Relaxed structures: P63/mmc Zr(0001) on Pm-3m HfIr3(100)

5 cells of Zr(0001) on 3 of HfIr3(100), with [1-100] along [011]; the film is strained by +2.9% and −0.9% in the plane and −0.7% along its normal. The learned potential PET-MAD placed the film on the substrate, for up to three pairs of terminations. DFT then relaxed up to 6 Å on each side of the interface, with the rest of the substrate held and the rest of the film rigid, and the same atoms of each slab alone.

The interface (Hf9Ir27Zr25), relaxed in r2SCAN+rVV10:
61
Lattice="3.926 3.926 0 -7.852 3.926 0 0 0 35.84" pbc="T T F"
Ir -1.96 1.959 6.927
Hf -3.925 3.925 6.919
Hf 0.001 3.925 6.919
Ir -5.886 5.885 6.927
Ir -1.96 5.885 6.927
Hf -3.925 7.851 6.919
Ir 0.003 1.96 8.836
Ir -5.887 3.926 8.836
Ir -1.961 3.926 8.836
Ir 1.965 3.926 8.836
Ir -3.923 5.886 8.836
Ir 0.003 5.886 8.836
Hf -0.003 0.001 10.848
Ir -1.964 1.963 10.806
Ir 1.962 1.963 10.806
Hf -3.929 3.927 10.848
Hf -0.003 3.927 10.848
Ir -1.964 5.889 10.806
Ir -3.937 1.969 12.787
Ir 0 1.964 12.78
Ir -5.881 3.92 12.789
Ir -1.973 3.931 12.788
Ir 1.962 3.928 12.783
Ir -3.919 5.882 12.786
Hf -0.02 3.936 14.689
Hf -3.916 7.84 14.687
Ir -1.97 1.962 14.771
Ir 1.964 1.963 14.77
Hf -3.929 3.924 14.765
Ir -1.967 5.888 14.823
Ir 0.003 1.967 16.666
Ir 1.965 3.933 16.661
Ir -1.919 3.9 16.778
Ir -5.941 3.968 16.765
Ir 0.042 5.841 16.773
Ir -3.959 5.939 16.773
Zr -0.326 0.317 18.707
Zr 0.307 3.614 18.703
Zr -2.007 5.857 18.686
Zr -5.151 5.108 18.945
Zr -2.771 2.722 18.956
Zr -0.864 2.166 21.38
Zr 2.171 3.059 21.38
Zr -6.465 3.734 21.421
Zr -3.283 4.579 21.422
Zr -0.2 5.307 21.429
Zr -0.383 0.437 23.953
Zr -2.738 2.793 23.953
Zr 0.402 3.578 23.953
Zr -5.094 5.149 23.953
Zr -1.953 5.934 23.953
Zr -0.955 2.223 26.547
Zr 2.185 3.008 26.547
Zr -6.452 3.793 26.547
Zr -3.311 4.578 26.547
Zr -0.17 5.363 26.547
Zr -0.401 0.437 28.958
Zr -2.757 2.793 28.958
Zr 0.384 3.578 28.958
Zr -5.112 5.148 28.958
Zr -1.972 5.934 28.958

The strained slab of P63/mmc Zr(0001) alone (Zr25), relaxed in r2SCAN+rVV10:
25
Lattice="3.926 3.926 0 -7.852 3.926 0 0 0 23.04" pbc="T T F"
Zr -0.371 0.445 6.506
Zr -2.727 2.8 6.506
Zr 0.414 3.586 6.506
Zr -5.082 5.156 6.506
Zr -1.942 5.941 6.506
Zr -0.986 2.194 8.901
Zr 2.155 2.979 8.901
Zr -6.482 3.765 8.901
Zr -3.342 4.55 8.901
Zr -0.201 5.335 8.901
Zr -0.389 0.434 11.516
Zr -2.745 2.79 11.516
Zr 0.396 3.575 11.516
Zr -5.1 5.145 11.516
Zr -1.96 5.931 11.516
Zr -0.962 2.22 14.11
Zr 2.179 3.005 14.11
Zr -6.458 3.79 14.11
Zr -3.317 4.575 14.11
Zr -0.177 5.36 14.11
Zr -0.408 0.434 16.521
Zr -2.763 2.79 16.521
Zr 0.378 3.575 16.521
Zr -5.119 5.145 16.521
Zr -1.978 5.931 16.521
